Relaxed surfaces of Be2CuGaS4 (I-4)

Miller indices refer to the conventional cell with roughly a = 5.1 Å, c = 10.2 Å. A slab's termination, or an adsorbate's site, needn't be the most stable one. Unless it was free, the lattice is the bulk crystal's, which may come from another functional.

A (102) slab (12 Be, 6 Cu, 6 Ga and 24 S atoms), relaxed in r2SCAN with the first 16 atoms held:
48
Lattice="5.0866 0 0 0 14.338 0 0 0 23.3003" pbc="T T F"
S 3.815 0.079 10.654
Be 2.543 1.78 10.763
S 3.674 3.581 10.772
Be 2.543 5.364 10.763
Ga 2.543 8.949 10.763
S 3.956 10.75 10.771
Cu 2.543 12.533 10.763
S 3.815 7.048 10.854
S 1.271 5.444 12.447
S 1.413 1.776 12.563
Cu 0 3.56 12.555
Be 0 7.144 12.555
S 1.13 8.945 12.564
Be 0 10.729 12.555
S 1.272 12.412 12.646
Ga 0 14.313 12.555
S 3.657 7.207 6.923
S 3.882 3.791 6.996
S 3.976 14.325 7.114
S 3.909 10.603 7.222
Cu 2.903 1.879 7.553
Be 2.901 5.48 7.583
Be 2.863 8.868 7.607
Ga 2.896 12.524 7.734
Cu 4.935 7.159 8.812
Be 5.051 0.061 8.915
Ga 5.058 3.596 8.898
S 1.262 8.999 8.881
S 1.261 1.697 9.043
S 1.379 5.429 9
Be 0.03 10.697 8.963
S 1.074 12.54 9.005
S 3.795 10.77 14.245
Ga 2.565 5.322 14.344
S 3.906 7.187 14.33
Be 2.481 1.734 14.447
S 3.8 3.432 14.413
Be 2.549 12.553 14.416
S 3.687 14.31 14.377
Cu 2.39 8.955 14.514
Be 0.325 3.512 15.652
Be 0.298 7.096 15.712
Ga 0.448 10.64 15.692
Cu 0.375 14.289 15.739
S 1.351 1.898 16.144
S 1.193 5.335 16.169
S 1.534 12.464 16.238
S 1.198 8.717 16.485

A (110) slab (12 Be, 6 Cu, 6 Ga and 24 S atoms), relaxed in r2SCAN:
48
Lattice="7.1935 0 0 0 10.1037 0 0 0 24.9303" pbc="T T F"
S 0.013 0.987 6.842
S 3.814 6.181 6.91
Be 4.513 7.666 7.786
Ga 0.208 2.711 8.035
S 1.674 8.773 8.638
Be 0.081 10.06 8.628
Be 3.696 5.251 8.654
S 5.284 3.741 8.773
S 1.989 3.813 8.959
S 5.517 8.86 8.956
Cu 3.528 9.813 9.182
Cu 7.191 4.813 9.251
S 0.108 1.304 10.466
S 3.694 6.332 10.532
Ga 1.811 7.67 10.568
Be 1.815 2.605 10.699
Ga 5.385 2.566 10.716
Be 5.369 7.63 10.663
S 3.487 1.301 10.756
S 7.093 6.391 10.801
S 5.293 8.913 12.34
S 1.698 3.842 12.404
Cu 0.008 0.051 12.464
Be 3.581 0.051 12.454
Be 0.016 5.103 12.476
Cu 3.589 5.103 12.466
S 1.899 8.894 12.527
S 5.497 3.861 12.59
S 3.697 1.339 14.129
S 0.11 6.353 14.174
Ga 5.405 7.618 14.215
Be 1.782 7.657 14.231
Be 5.422 2.578 14.267
S 7.096 1.28 14.398
Ga 1.786 2.619 14.362
S 3.489 6.356 14.465
Cu 0.069 4.762 15.748
Cu 3.6 9.865 15.679
S 5.273 3.808 15.975
S 1.608 8.865 15.971
S 5.507 8.793 16.158
Be 7.095 0.199 16.276
S 1.922 3.721 16.292
Be 3.516 5.009 16.303
Ga 3.389 7.763 16.895
Be 6.277 2.615 17.144
S 6.977 1.129 18.02
S 3.583 6.039 18.089

A (103) slab (8 Be, 4 Cu, 4 Ga and 16 S atoms), relaxed in r2SCAN with the first 12 atoms held:
32
Lattice="5.0866 0 0 -2.5433 9.1508 0 0 0 25.0316" pbc="T T F"
Be 0 2.063 10.58
S 1.13 3.827 10.942
Be 0 5.578 11.282
S 1.272 7.211 11.701
Ga 0 9.093 11.984
S 3.956 1.707 12.345
Cu 2.543 3.457 12.686
S -1.272 5.326 12.949
Be 2.543 6.972 13.388
S -1.413 8.736 13.75
Be 0 1.337 14.09
S 1.272 2.97 14.509
S 1.455 4.813 7.208
Cu 0.072 3.269 7.65
S 1.126 8.127 7.831
Be 0.388 6.316 8.159
Be 2.789 0.415 8.821
S 3.763 2.25 8.881
Ga 2.503 4.207 9.145
S -1.147 5.977 9.528
Cu 2.374 7.71 9.722
S 1.232 0.371 10.124
Ga -0.016 4.807 14.847
S 1.353 6.653 15.114
S 3.815 1.073 15.746
Cu -0.109 8.377 15.665
Be 2.553 2.793 16.314
Be 2.822 6.349 16.499
S 3.731 4.544 16.628
Ga 0.472 0.736 17.194
S -1.358 7.812 17.518
S 1.547 2.395 18.027

A (101) slab (6 Be, 3 Cu, 3 Ga and 12 S atoms), relaxed in r2SCAN with the first 8 atoms held:
24
Lattice="5.0866 0 0 -2.5433 5.6559 0 0 0 27.1968" pbc="T T F"
S 1.413 0.536 11.613
Ga 2.543 4.481 12.176
S 3.815 2.707 12.865
Be 2.543 1.081 13.312
S 1.13 5.048 13.885
Be 0 3.337 14.448
S 1.271 1.69 14.884
Cu 2.543 5.594 15.584
S 1.35 2.944 7.059
Ga 0.37 1.331 8.07
S -1.214 4.993 8.269
Be 2.511 3.429 8.657
S 3.62 1.682 9.346
Be 0.013 5.573 9.849
S 1.288 3.974 10.374
Cu -0.008 2.213 10.997
S -1.127 3.917 16.187
Ga 2.566 2.201 16.663
S 3.782 0.378 17.42
Be -0.085 4.435 17.941
S 1.048 2.667 18.407
Be 0.296 0.764 18.607
Cu 2.561 3.655 19.486
S -1.076 5.169 19.641
